Relaxed surfaces of HfZrSb (I4/mmm)

Miller indices refer to the conventional cell with roughly a = 4.2 Å, c = 15.4 Å. A slab's termination, or an adsorbate's site, needn't be the most stable one. Unless it was free, the lattice is the bulk crystal's, which may come from another functional.

A (001) slab (4 Hf, 4 Sb and 4 Zr atoms), relaxed in r2SCAN:
12
Lattice="4.1129 0 0 0 4.1129 0 0 0 28.5058" pbc="T T F"
Zr 0 0 7.922
Sb 2.056 2.056 8.018
Hf 2.056 0 10.29
Hf 0 2.056 10.29
Sb 2.056 2.056 12.477
Zr 0 0 13.079
Zr 2.056 2.056 15.426
Sb 0 0 16.028
Hf 2.056 0 18.215
Hf 0 2.056 18.215
Sb 0 0 20.487
Zr 2.056 2.056 20.584

A (112) slab (10 Hf, 10 Sb and 10 Zr atoms), relaxed in r2SCAN:
30
Lattice="5.8165 0 0 0 8.4314 0 0 0 27.1496" pbc="T T F"
Sb 0 2.249 7.441
Zr 2.908 2.676 8.066
Hf 1.429 8.162 8.156
Hf 4.387 8.162 8.156
Sb 2.908 5.558 8.463
Zr 0 4.962 8.654
Sb 2.908 1.059 10.376
Zr 0 1.66 10.441
Hf 1.461 6.95 10.843
Hf 4.356 6.95 10.843
Zr 2.908 3.913 11.148
Sb 0 4.419 11.469
Sb 0 0.04 12.987
Zr 2.908 0.593 13.255
Hf 1.454 5.924 13.575
Hf 4.362 5.924 13.575
Zr 0 2.823 13.895
Sb 2.908 3.376 14.162
Sb 2.908 7.428 15.681
Zr 0 7.934 16.001
Hf 1.448 4.897 16.306
Hf 4.369 4.897 16.306
Zr 2.908 1.755 16.709
Sb 0 2.357 16.774
Zr 2.908 6.885 18.496
Sb 0 6.289 18.687
Hf 1.479 3.685 18.993
Hf 4.338 3.685 18.993
Zr 0 0.74 19.084
Sb 2.908 1.167 19.709
